Relaxed crystal structures

GdAl31O48 (P1), relaxed in r2SCAN:
{"group": "P1", "cell": {"a": 9.661, "b": 9.953, "c": 9.857, "alpha": 60.42, "beta": 60.74, "gamma": 90.37}, "sites": [["Gd", "1a", 0.3058, 0.1982, 0.153], ["Al", "1a", 0.8202, 0.21, 0.1086], ["Al", "1a", 0.3233, 0.7119, 0.109], ["Al", "1a", 0.8208, 0.7112, 0.1113], ["Al", "1a", 0.0652, 0.4669, 0.109], ["Al", "1a", 0.5752, 0.4663, 0.1024], ["Al", "1a", 0.0661, 0.9595, 0.1118], ["Al", "1a", 0.5723, 0.9596, 0.1077], ["Al", "1a", 0.4319, 0.0394, 0.8909], ["Al", "1a", 0.9324, 0.0398, 0.8868], ["Al", "1a", 0.4324, 0.5469, 0.8861], ["Al", "1a", 0.929, 0.5364, 0.8948], ["Al", "1a", 0.4333, 0.0579, 0.4031], ["Al", "1a", 0.9217, 0.0625, 0.3964], ["Al", "1a", 0.4312, 0.568, 0.3907], ["Al", "1a", 0.9288, 0.5694, 0.3914], ["Al", "1a", 0.0682, 0.4282, 0.6117], ["Al", "1a", 0.5674, 0.4305, 0.6089], ["Al", "1a", 0.0698, 0.9209, 0.6152], ["Al", "1a", 0.5693, 0.9284, 0.611], ["Al", "1a", 0.3193, 0.1762, 0.6143], ["Al", "1a", 0.821, 0.1832, 0.6051], ["Al", "1a", 0.3201, 0.6748, 0.6131], ["Al", "1a", 0.8213, 0.6784, 0.6111], ["Al", "1a", 0.178, 0.3255, 0.3918], ["Al", "1a", 0.6775, 0.3194, 0.3907], ["Al", "1a", 0.1778, 0.8046, 0.4019], ["Al", "1a", 0.678, 0.8175, 0.3922], ["Al", "1a", 0.1753, 0.2893, 0.8915], ["Al", "1a", 0.6831, 0.2927, 0.8828], ["Al", "1a", 0.1781, 0.7905, 0.8944], ["Al", "1a", 0.6808, 0.7903, 0.8901], ["O", "1a", 0.494, 0.1244, 0.9883], ["O", "1a", 0.9723, 0.1296, -0.0079], ["O", "1a", 0.4806, 0.632, -0.0052], ["O", "1a", 0.974, 0.6265, 0.0019], ["O", "1a", 0.0232, 0.3768, 0.0004], ["O", "1a", 0.5477, 0.4004, 0.9723], ["O", "1a", 0.0228, 0.8771, 0.0003], ["O", "1a", 0.5269, 0.8742, -0.0005], ["O", "1a", 0.0427, 0.1264, 0.4792], ["O", "1a", 0.5236, 0.1234, 0.501], ["O", "1a", 0.0239, 0.6208, 0.5006], ["O", "1a", 0.527, 0.624, 0.4971], ["O", "1a", 0.4737, 0.3726, 0.4967], ["O", "1a", 0.9761, 0.3742, 0.4981], ["O", "1a", 0.4761, 0.8681, 0.5055], ["O", "1a", 0.9775, 0.8722, 0.4999], ["O", "1a", 0.0925, 0.1161, 0.1586], ["O", "1a", 0.6159, 0.1216, 0.1572], ["O", "1a", 0.117, 0.6341, 0.1538], ["O", "1a", 0.6214, 0.6228, 0.1532], ["O", "1a", 0.379, 0.386, 0.8375], ["O", "1a", 0.8795, 0.378, 0.8453], ["O", "1a", 0.3825, 0.8799, 0.8461], ["O", "1a", 0.8836, 0.8809, 0.8417], ["O", "1a", 0.38, 0.2709, 0.3331], ["O", "1a", 0.8788, 0.2747, 0.3475], ["O", "1a", 0.3823, 0.7668, 0.3476], ["O", "1a", 0.8794, 0.7749, 0.3468], ["O", "1a", 0.1234, 0.2246, 0.6475], ["O", "1a", 0.6185, 0.2248, 0.6512], ["O", "1a", 0.1139, 0.7078, 0.6656], ["O", "1a", 0.6223, 0.7255, 0.6527], ["O", "1a", 0.226, 0.4701, 0.6542], ["O", "1a", 0.7298, 0.4747, 0.647], ["O", "1a", 0.2262, 0.9719, 0.6612], ["O", "1a", 0.7303, 0.9765, 0.6512], ["O", "1a", 0.2734, -0.0214, 0.3886], ["O", "1a", 0.7671, 0.0238, 0.3486], ["O", "1a", 0.2748, 0.525, 0.3448], ["O", "1a", 0.7724, 0.5245, 0.3454], ["O", "1a", 0.2725, 0.127, 0.8483], ["O", "1a", 0.7817, 0.129, 0.838], ["O", "1a", 0.273, 0.6325, 0.8449], ["O", "1a", 0.7797, 0.6337, 0.8438], ["O", "1a", 0.2238, 0.4048, 0.1508], ["O", "1a", 0.726, 0.3726, 0.1541], ["O", "1a", 0.2289, 0.8779, 0.1559], ["O", "1a", 0.7265, 0.8726, 0.1534]]}

MnAl30SiO48 (P1), relaxed in r2SCAN:
{"group": "P1", "cell": {"a": 9.622, "b": 9.891, "c": 9.848, "alpha": 59.96, "beta": 60.75, "gamma": 90.05}, "sites": [["Mn", "1a", 0.3061, 0.1988, 0.1374], ["Si", "1a", 0.6743, 0.2873, 0.8962], ["Al", "1a", 0.8217, 0.2098, 0.1109], ["Al", "1a", 0.3236, 0.7115, 0.1073], ["Al", "1a", 0.8202, 0.7119, 0.1121], ["Al", "1a", 0.068, 0.4643, 0.1081], ["Al", "1a", 0.5719, 0.463, 0.1082], ["Al", "1a", 0.0674, 0.9612, 0.1114], ["Al", "1a", 0.5692, 0.9576, 0.1111], ["Al", "1a", 0.4322, 0.0415, 0.8903], ["Al", "1a", 0.9322, 0.0412, 0.8882], ["Al", "1a", 0.4277, 0.5356, 0.8928], ["Al", "1a", 0.9289, 0.5402, 0.8948], ["Al", "1a", 0.4289, 0.0657, 0.3959], ["Al", "1a", 0.9278, 0.0667, 0.3917], ["Al", "1a", 0.4298, 0.5687, 0.3913], ["Al", "1a", 0.9321, 0.5695, 0.3895], ["Al", "1a", 0.0691, 0.4274, 0.6081], ["Al", "1a", 0.5664, 0.4276, 0.6108], ["Al", "1a", 0.0703, 0.9268, 0.6108], ["Al", "1a", 0.5681, 0.9281, 0.6105], ["Al", "1a", 0.3202, 0.1785, 0.611], ["Al", "1a", 0.8231, 0.1818, 0.6045], ["Al", "1a", 0.3197, 0.6766, 0.6121], ["Al", "1a", 0.8215, 0.6788, 0.6122], ["Al", "1a", 0.1802, 0.322, 0.3867], ["Al", "1a", 0.6774, 0.3185, 0.3918], ["Al", "1a", 0.1779, 0.8142, 0.396], ["Al", "1a", 0.677, 0.8171, 0.3935], ["Al", "1a", 0.1781, 0.2889, 0.8931], ["Al", "1a", 0.1781, 0.7907, 0.8932], ["Al", "1a", 0.6803, 0.7901, 0.8895], ["O", "1a", 0.4965, 0.1338, 0.9858], ["O", "1a", 0.9728, 0.1294, -0.0061], ["O", "1a", 0.4791, 0.6262, -0.0027], ["O", "1a", 0.973, 0.6264, 0.0032], ["O", "1a", 0.0225, 0.3784, -0.0032], ["O", "1a", 0.5481, 0.3854, 0.9838], ["O", "1a", 0.023, 0.8767, 0.0018], ["O", "1a", 0.5271, 0.8763, -0.0017], ["O", "1a", 0.0295, 0.1251, 0.4934], ["O", "1a", 0.5239, 0.1236, 0.4995], ["O", "1a", 0.0231, 0.6218, 0.5017], ["O", "1a", 0.5261, 0.6246, 0.4967], ["O", "1a", 0.4745, 0.3737, 0.4981], ["O", "1a", 0.9773, 0.3752, 0.4959], ["O", "1a", 0.4757, 0.8728, 0.4999], ["O", "1a", 0.9756, 0.8732, 0.5], ["O", "1a", 0.099, 0.1179, 0.1569], ["O", "1a", 0.6207, 0.1266, 0.1479], ["O", "1a", 0.1188, 0.6299, 0.1529], ["O", "1a", 0.6206, 0.6229, 0.154], ["O", "1a", 0.3816, 0.387, 0.8358], ["O", "1a", 0.8682, 0.3735, 0.8479], ["O", "1a", 0.3819, 0.8789, 0.8464], ["O", "1a", 0.881, 0.8822, 0.8444], ["O", "1a", 0.3812, 0.2741, 0.3406], ["O", "1a", 0.88, 0.2757, 0.3446], ["O", "1a", 0.381, 0.7713, 0.3464], ["O", "1a", 0.8777, 0.7706, 0.3508], ["O", "1a", 0.1208, 0.2243, 0.6501], ["O", "1a", 0.619, 0.2223, 0.6512], ["O", "1a", 0.115, 0.7144, 0.662], ["O", "1a", 0.6196, 0.7203, 0.655], ["O", "1a", 0.2237, 0.4712, 0.6545], ["O", "1a", 0.7242, 0.4575, 0.6657], ["O", "1a", 0.2251, 0.9727, 0.6594], ["O", "1a", 0.7278, 0.9738, 0.6523], ["O", "1a", 0.2715, -0.0018, 0.3715], ["O", "1a", 0.7687, 0.0234, 0.3479], ["O", "1a", 0.2745, 0.526, 0.3439], ["O", "1a", 0.7722, 0.5244, 0.3494], ["O", "1a", 0.2735, 0.1285, 0.8466], ["O", "1a", 0.7771, 0.136, 0.8414], ["O", "1a", 0.2724, 0.6314, 0.8451], ["O", "1a", 0.7781, 0.6328, 0.8447], ["O", "1a", 0.2259, 0.3911, 0.1507], ["O", "1a", 0.7266, 0.3723, 0.1545], ["O", "1a", 0.2302, 0.8777, 0.1535], ["O", "1a", 0.7264, 0.8737, 0.1537]]}

MnAl30GeO48 (P1), relaxed in r2SCAN:
{"group": "P1", "cell": {"a": 9.638, "b": 9.915, "c": 9.856, "alpha": 60.09, "beta": 60.72, "gamma": 90.1}, "sites": [["Mn", "1a", 0.3046, 0.1988, 0.1398], ["Ge", "1a", 0.6769, 0.2887, 0.8911], ["Al", "1a", 0.823, 0.2091, 0.1124], ["Al", "1a", 0.3233, 0.7114, 0.1079], ["Al", "1a", 0.8206, 0.7116, 0.1114], ["Al", "1a", 0.0678, 0.4645, 0.1088], ["Al", "1a", 0.5715, 0.4639, 0.1092], ["Al", "1a", 0.0676, 0.9613, 0.1112], ["Al", "1a", 0.568, 0.9542, 0.1133], ["Al", "1a", 0.431, 0.0398, 0.8906], ["Al", "1a", 0.9337, 0.0399, 0.8882], ["Al", "1a", 0.4272, 0.5366, 0.8932], ["Al", "1a", 0.93, 0.5401, 0.894], ["Al", "1a", 0.4289, 0.0649, 0.3972], ["Al", "1a", 0.9281, 0.0666, 0.3918], ["Al", "1a", 0.4302, 0.5689, 0.3914], ["Al", "1a", 0.9322, 0.571, 0.3887], ["Al", "1a", 0.0727, 0.4301, 0.6053], ["Al", "1a", 0.566, 0.43, 0.6083], ["Al", "1a", 0.0707, 0.9268, 0.6109], ["Al", "1a", 0.5685, 0.9284, 0.6105], ["Al", "1a", 0.3205, 0.179, 0.6106], ["Al", "1a", 0.8237, 0.1817, 0.6035], ["Al", "1a", 0.3199, 0.6769, 0.6123], ["Al", "1a", 0.8221, 0.6819, 0.6096], ["Al", "1a", 0.1797, 0.3216, 0.3878], ["Al", "1a", 0.6777, 0.319, 0.3916], ["Al", "1a", 0.1783, 0.8147, 0.3956], ["Al", "1a", 0.6773, 0.818, 0.393], ["Al", "1a", 0.1789, 0.2887, 0.8934], ["Al", "1a", 0.1784, 0.7905, 0.893], ["Al", "1a", 0.6803, 0.7899, 0.8892], ["O", "1a", 0.4878, 0.1234, 0.9955], ["O", "1a", 0.973, 0.1282, 0.995], ["O", "1a", 0.4786, 0.6272, 0.9975], ["O", "1a", 0.9737, 0.626, 0.0029], ["O", "1a", 0.0236, 0.3775, 0.9984], ["O", "1a", 0.5407, 0.3891, 0.9866], ["O", "1a", 0.0234, 0.8764, 0.0015], ["O", "1a", 0.5264, 0.874, -0.0004], ["O", "1a", 0.0296, 0.1253, 0.4936], ["O", "1a", 0.5243, 0.124, 0.5003], ["O", "1a", 0.024, 0.6231, 0.5007], ["O", "1a", 0.5264, 0.6258, 0.4959], ["O", "1a", 0.475, 0.3741, 0.498], ["O", "1a", 0.9757, 0.3754, 0.4981], ["O", "1a", 0.4753, 0.8725, 0.5013], ["O", "1a", 0.976, 0.8739, 0.5002], ["O", "1a", 0.0994, 0.1176, 0.1572], ["O", "1a", 0.6207, 0.1225, 0.1538], ["O", "1a", 0.1186, 0.6298, 0.1532], ["O", "1a", 0.6205, 0.6224, 0.1544], ["O", "1a", 0.3825, 0.3868, 0.8353], ["O", "1a", 0.879, 0.3767, 0.8449], ["O", "1a", 0.3818, 0.8789, 0.8463], ["O", "1a", 0.8816, 0.8802, 0.8446], ["O", "1a", 0.3811, 0.2739, 0.3419], ["O", "1a", 0.8794, 0.2755, 0.3457], ["O", "1a", 0.3806, 0.7706, 0.3471], ["O", "1a", 0.8788, 0.7733, 0.3488], ["O", "1a", 0.1213, 0.2248, 0.6501], ["O", "1a", 0.6194, 0.2239, 0.653], ["O", "1a", 0.1156, 0.7148, 0.6619], ["O", "1a", 0.6197, 0.7227, 0.6544], ["O", "1a", 0.2257, 0.4718, 0.654], ["O", "1a", 0.7265, 0.4708, 0.6539], ["O", "1a", 0.2254, 0.9731, 0.6595], ["O", "1a", 0.7279, 0.9745, 0.6524], ["O", "1a", 0.2713, 0.998, 0.3726], ["O", "1a", 0.7691, 0.0236, 0.3487], ["O", "1a", 0.2744, 0.5256, 0.3448], ["O", "1a", 0.7727, 0.5251, 0.3476], ["O", "1a", 0.2736, 0.1283, 0.8464], ["O", "1a", 0.7781, 0.1294, 0.841], ["O", "1a", 0.2725, 0.6311, 0.8455], ["O", "1a", 0.7779, 0.6317, 0.8445], ["O", "1a", 0.2245, 0.3914, 0.1522], ["O", "1a", 0.7269, 0.3724, 0.1539], ["O", "1a", 0.2291, 0.8762, 0.1539], ["O", "1a", 0.7265, 0.8726, 0.1539]]}

MnAl30GeO48 (P1), relaxed in PBE0:
{"group": "P1", "cell": {"a": 9.623, "b": 9.897, "c": 9.84, "alpha": 60.09, "beta": 60.72, "gamma": 90.1}, "sites": [["Mn", "1a", 0.305, 0.1991, 0.1389], ["Ge", "1a", 0.6772, 0.2885, 0.8909], ["Al", "1a", 0.8229, 0.2091, 0.1125], ["Al", "1a", 0.3232, 0.7115, 0.108], ["Al", "1a", 0.8206, 0.7117, 0.1115], ["Al", "1a", 0.0678, 0.4646, 0.1088], ["Al", "1a", 0.5713, 0.4638, 0.1093], ["Al", "1a", 0.0675, 0.9613, 0.1113], ["Al", "1a", 0.5679, 0.9542, 0.1134], ["Al", "1a", 0.4312, 0.0397, 0.8904], ["Al", "1a", 0.9336, 0.0399, 0.8881], ["Al", "1a", 0.4272, 0.5369, 0.8931], ["Al", "1a", 0.9299, 0.54, 0.8941], ["Al", "1a", 0.4289, 0.0648, 0.3973], ["Al", "1a", 0.9279, 0.0665, 0.3919], ["Al", "1a", 0.4302, 0.569, 0.3913], ["Al", "1a", 0.9322, 0.571, 0.3887], ["Al", "1a", 0.0726, 0.43, 0.6054], ["Al", "1a", 0.5659, 0.4299, 0.6084], ["Al", "1a", 0.0707, 0.9268, 0.6109], ["Al", "1a", 0.5684, 0.9282, 0.6106], ["Al", "1a", 0.3205, 0.1789, 0.6105], ["Al", "1a", 0.8238, 0.1816, 0.6032], ["Al", "1a", 0.3198, 0.6766, 0.6125], ["Al", "1a", 0.822, 0.6818, 0.6098], ["Al", "1a", 0.1797, 0.3218, 0.3878], ["Al", "1a", 0.6777, 0.319, 0.3916], ["Al", "1a", 0.1782, 0.8145, 0.3959], ["Al", "1a", 0.6772, 0.818, 0.3931], ["Al", "1a", 0.1786, 0.2886, 0.8933], ["Al", "1a", 0.1783, 0.7905, 0.8931], ["Al", "1a", 0.6803, 0.7898, 0.8892], ["O", "1a", 0.4886, 0.1235, 0.9948], ["O", "1a", 0.973, 0.1283, 0.9948], ["O", "1a", 0.4787, 0.6273, 0.9975], ["O", "1a", 0.9737, 0.626, 0.003], ["O", "1a", 0.0235, 0.3776, 0.9983], ["O", "1a", 0.541, 0.389, 0.9864], ["O", "1a", 0.0232, 0.8763, 0.0017], ["O", "1a", 0.5264, 0.8741, -0.0005], ["O", "1a", 0.0295, 0.1253, 0.4935], ["O", "1a", 0.5242, 0.1239, 0.5003], ["O", "1a", 0.0237, 0.623, 0.5008], ["O", "1a", 0.5263, 0.6258, 0.4959], ["O", "1a", 0.475, 0.3741, 0.4979], ["O", "1a", 0.9759, 0.3755, 0.4979], ["O", "1a", 0.4752, 0.8723, 0.5014], ["O", "1a", 0.976, 0.8738, 0.5002], ["O", "1a", 0.0991, 0.1174, 0.1573], ["O", "1a", 0.6208, 0.1227, 0.1534], ["O", "1a", 0.1186, 0.6299, 0.1531], ["O", "1a", 0.6205, 0.6224, 0.1543], ["O", "1a", 0.3824, 0.3868, 0.8353], ["O", "1a", 0.8786, 0.3766, 0.8448], ["O", "1a", 0.3819, 0.8789, 0.8463], ["O", "1a", 0.8816, 0.8803, 0.8445], ["O", "1a", 0.381, 0.2739, 0.3419], ["O", "1a", 0.8794, 0.2755, 0.3456], ["O", "1a", 0.3806, 0.7706, 0.3472], ["O", "1a", 0.8786, 0.7731, 0.349], ["O", "1a", 0.1213, 0.2248, 0.65], ["O", "1a", 0.6194, 0.2238, 0.6528], ["O", "1a", 0.1155, 0.7147, 0.6619], ["O", "1a", 0.6197, 0.7225, 0.6545], ["O", "1a", 0.2257, 0.4718, 0.654], ["O", "1a", 0.7263, 0.47, 0.6545], ["O", "1a", 0.2253, 0.973, 0.6597], ["O", "1a", 0.7279, 0.9744, 0.6524], ["O", "1a", 0.2712, 0.998, 0.3727], ["O", "1a", 0.7689, 0.0235, 0.3487], ["O", "1a", 0.2744, 0.5257, 0.3447], ["O", "1a", 0.7726, 0.525, 0.3477], ["O", "1a", 0.2736, 0.1283, 0.8464], ["O", "1a", 0.7783, 0.13, 0.8407], ["O", "1a", 0.2725, 0.6312, 0.8455], ["O", "1a", 0.7779, 0.6317, 0.8445], ["O", "1a", 0.2245, 0.3915, 0.1522], ["O", "1a", 0.7269, 0.3724, 0.1539], ["O", "1a", 0.2291, 0.8762, 0.154], ["O", "1a", 0.7264, 0.8726, 0.1538]]}

MnAl31O47F (P1), relaxed in r2SCAN:
{"group": "P1", "cell": {"a": 9.63, "b": 9.921, "c": 9.851, "alpha": 60.04, "beta": 60.68, "gamma": 89.95}, "sites": [["Mn", "1a", 0.3128, 0.2109, 0.1217], ["F", "1a", 0.2801, 0.0009, 0.3668], ["Al", "1a", 0.6763, 0.2903, 0.8906], ["Al", "1a", 0.822, 0.2114, 0.1082], ["Al", "1a", 0.3217, 0.7108, 0.1082], ["Al", "1a", 0.8202, 0.711, 0.111], ["Al", "1a", 0.0676, 0.4646, 0.1093], ["Al", "1a", 0.572, 0.4634, 0.1062], ["Al", "1a", 0.0671, 0.9611, 0.1107], ["Al", "1a", 0.5714, 0.9612, 0.1068], ["Al", "1a", 0.4311, 0.0402, 0.8933], ["Al", "1a", 0.9307, 0.0398, 0.8905], ["Al", "1a", 0.4299, 0.5386, 0.8922], ["Al", "1a", 0.9306, 0.5376, 0.892], ["Al", "1a", 0.4415, 0.0717, 0.395], ["Al", "1a", 0.9305, 0.0677, 0.3899], ["Al", "1a", 0.4294, 0.5691, 0.3911], ["Al", "1a", 0.9283, 0.5672, 0.3924], ["Al", "1a", 0.0675, 0.4244, 0.6124], ["Al", "1a", 0.5679, 0.4317, 0.6082], ["Al", "1a", 0.0586, 0.9181, 0.6259], ["Al", "1a", 0.5705, 0.9275, 0.6121], ["Al", "1a", 0.3199, 0.1789, 0.6129], ["Al", "1a", 0.8217, 0.1801, 0.608], ["Al", "1a", 0.322, 0.6777, 0.6114], ["Al", "1a", 0.8196, 0.6778, 0.611], ["Al", "1a", 0.1798, 0.3203, 0.3884], ["Al", "1a", 0.6787, 0.3198, 0.3919], ["Al", "1a", 0.1727, 0.8023, 0.3979], ["Al", "1a", 0.6784, 0.8201, 0.3909], ["Al", "1a", 0.1781, 0.2893, 0.8927], ["Al", "1a", 0.179, 0.7901, 0.892], ["Al", "1a", 0.6771, 0.7883, 0.8927], ["O", "1a", 0.4844, 0.1211, 0.9992], ["O", "1a", 0.9733, 0.128, 0.9955], ["O", "1a", 0.4785, 0.6295, 0.9966], ["O", "1a", 0.9746, 0.6273, -0.001], ["O", "1a", 0.0247, 0.3776, -0.0008], ["O", "1a", 0.5416, 0.3938, 0.9817], ["O", "1a", 0.0246, 0.8775, -0.0016], ["O", "1a", 0.5253, 0.8741, 0.0001], ["O", "1a", 0.0356, 0.1212, 0.4916], ["O", "1a", 0.525, 0.1238, 0.5036], ["O", "1a", 0.021, 0.6177, 0.5033], ["O", "1a", 0.5265, 0.6275, 0.4942], ["O", "1a", 0.4743, 0.3741, 0.4984], ["O", "1a", 0.9764, 0.3724, 0.4984], ["O", "1a", 0.4752, 0.8737, 0.5016], ["O", "1a", 0.9841, 0.874, 0.4956], ["O", "1a", 0.102, 0.1173, 0.1568], ["O", "1a", 0.6173, 0.1227, 0.1576], ["O", "1a", 0.1166, 0.6288, 0.1539], ["O", "1a", 0.6197, 0.6223, 0.1542], ["O", "1a", 0.3816, 0.3888, 0.8331], ["O", "1a", 0.879, 0.3776, 0.8467], ["O", "1a", 0.3812, 0.879, 0.8463], ["O", "1a", 0.8783, 0.8782, 0.8485], ["O", "1a", 0.3817, 0.2705, 0.3415], ["O", "1a", 0.8803, 0.2743, 0.3474], ["O", "1a", 0.379, 0.7748, 0.3464], ["O", "1a", 0.8797, 0.7751, 0.3468], ["O", "1a", 0.1214, 0.2232, 0.6513], ["O", "1a", 0.6193, 0.2239, 0.6536], ["O", "1a", 0.1188, 0.7202, 0.6554], ["O", "1a", 0.6205, 0.7248, 0.6531], ["O", "1a", 0.2253, 0.4732, 0.6531], ["O", "1a", 0.7279, 0.4741, 0.6493], ["O", "1a", 0.2264, 0.9726, 0.6534], ["O", "1a", 0.7308, 0.9736, 0.6526], ["O", "1a", 0.77, 0.0249, 0.3482], ["O", "1a", 0.2742, 0.5249, 0.345], ["O", "1a", 0.7728, 0.525, 0.3452], ["O", "1a", 0.2732, 0.1274, 0.8476], ["O", "1a", 0.778, 0.1284, 0.8424], ["O", "1a", 0.2734, 0.6318, 0.8446], ["O", "1a", 0.7802, 0.6348, 0.8416], ["O", "1a", 0.2243, 0.3918, 0.1528], ["O", "1a", 0.7262, 0.3724, 0.1552], ["O", "1a", 0.226, 0.8724, 0.1568], ["O", "1a", 0.7265, 0.8733, 0.1537]]}

MnAl30HfO48 (P1), relaxed in r2SCAN:
{"group": "P1", "cell": {"a": 9.642, "b": 9.959, "c": 9.942, "alpha": 59.62, "beta": 60.82, "gamma": 89.82}, "sites": [["Mn", "1a", 0.3132, 0.2114, 0.1287], ["Hf", "1a", 0.1829, 0.8475, 0.3599], ["Al", "1a", 0.6755, 0.2878, 0.8942], ["Al", "1a", 0.8226, 0.2107, 0.1087], ["Al", "1a", 0.3244, 0.7075, 0.1004], ["Al", "1a", 0.8206, 0.7104, 0.109], ["Al", "1a", 0.067, 0.4628, 0.1097], ["Al", "1a", 0.5732, 0.4628, 0.1057], ["Al", "1a", 0.0643, 0.9618, 0.102], ["Al", "1a", 0.5774, 0.9611, 0.1006], ["Al", "1a", 0.4341, 0.0392, 0.8852], ["Al", "1a", 0.9314, 0.0408, 0.8883], ["Al", "1a", 0.4289, 0.5371, 0.8919], ["Al", "1a", 0.9313, 0.5378, 0.8922], ["Al", "1a", 0.4374, 0.0727, 0.392], ["Al", "1a", 0.9226, 0.0653, 0.3986], ["Al", "1a", 0.4319, 0.5706, 0.3883], ["Al", "1a", 0.927, 0.5693, 0.3906], ["Al", "1a", 0.0679, 0.4294, 0.6093], ["Al", "1a", 0.5674, 0.4309, 0.6088], ["Al", "1a", 0.0678, 0.9295, 0.6205], ["Al", "1a", 0.5687, 0.9286, 0.6091], ["Al", "1a", 0.321, 0.181, 0.6088], ["Al", "1a", 0.8223, 0.1824, 0.6068], ["Al", "1a", 0.3216, 0.6791, 0.6116], ["Al", "1a", 0.8117, 0.671, 0.6221], ["Al", "1a", 0.1788, 0.3237, 0.3885], ["Al", "1a", 0.6785, 0.3209, 0.3902], ["Al", "1a", 0.6785, 0.8199, 0.3907], ["Al", "1a", 0.1838, 0.2934, 0.8812], ["Al", "1a", 0.1788, 0.7889, 0.892], ["Al", "1a", 0.6796, 0.7892, 0.8888], ["O", "1a", 0.4742, 0.1089, 1.0089], ["O", "1a", 0.9764, 0.1274, 0.996], ["O", "1a", 0.4793, 0.6265, 0.9956], ["O", "1a", 0.9733, 0.6235, 0.0013], ["O", "1a", 0.0278, 0.3695, 0.0034], ["O", "1a", 0.5408, 0.3911, 0.983], ["O", "1a", 0.0216, 0.8744, -0.0009], ["O", "1a", 0.5266, 0.872, -0.0021], ["O", "1a", 0.0258, 0.1262, 0.4992], ["O", "1a", 0.5256, 0.1262, 0.4997], ["O", "1a", 0.0173, 0.6218, 0.5035], ["O", "1a", 0.5266, 0.6273, 0.4957], ["O", "1a", 0.4748, 0.3754, 0.499], ["O", "1a", 0.9749, 0.3765, 0.4988], ["O", "1a", 0.4754, 0.8748, 0.5005], ["O", "1a", 0.9571, 0.8685, 0.5251], ["O", "1a", 0.1028, 0.0849, 0.1814], ["O", "1a", 0.6204, 0.124, 0.153], ["O", "1a", 0.1158, 0.625, 0.1523], ["O", "1a", 0.62, 0.6216, 0.1543], ["O", "1a", 0.3801, 0.3851, 0.8354], ["O", "1a", 0.8815, 0.3787, 0.8453], ["O", "1a", 0.3845, 0.8767, 0.84], ["O", "1a", 0.8788, 0.8791, 0.8474], ["O", "1a", 0.3827, 0.2795, 0.3421], ["O", "1a", 0.879, 0.2755, 0.3472], ["O", "1a", 0.3893, 0.7777, 0.3399], ["O", "1a", 0.8812, 0.7761, 0.3452], ["O", "1a", 0.1201, 0.2263, 0.6516], ["O", "1a", 0.6189, 0.2247, 0.6541], ["O", "1a", 0.1179, 0.7184, 0.6611], ["O", "1a", 0.6188, 0.7232, 0.654], ["O", "1a", 0.2266, 0.4761, 0.6496], ["O", "1a", 0.7254, 0.4722, 0.6525], ["O", "1a", 0.2249, 0.9748, 0.6631], ["O", "1a", 0.7242, 0.9765, 0.6535], ["O", "1a", 0.2699, 0.0163, 0.378], ["O", "1a", 0.7707, 0.0255, 0.3469], ["O", "1a", 0.2734, 0.5301, 0.343], ["O", "1a", 0.7723, 0.5259, 0.3453], ["O", "1a", 0.2735, 0.1299, 0.8436], ["O", "1a", 0.7759, 0.1295, 0.8434], ["O", "1a", 0.273, 0.6294, 0.8449], ["O", "1a", 0.7748, 0.6276, 0.8505], ["O", "1a", 0.223, 0.3903, 0.1546], ["O", "1a", 0.7285, 0.3708, 0.1542], ["O", "1a", 0.2295, 0.8682, 0.1289], ["O", "1a", 0.729, 0.8738, 0.1518]]}
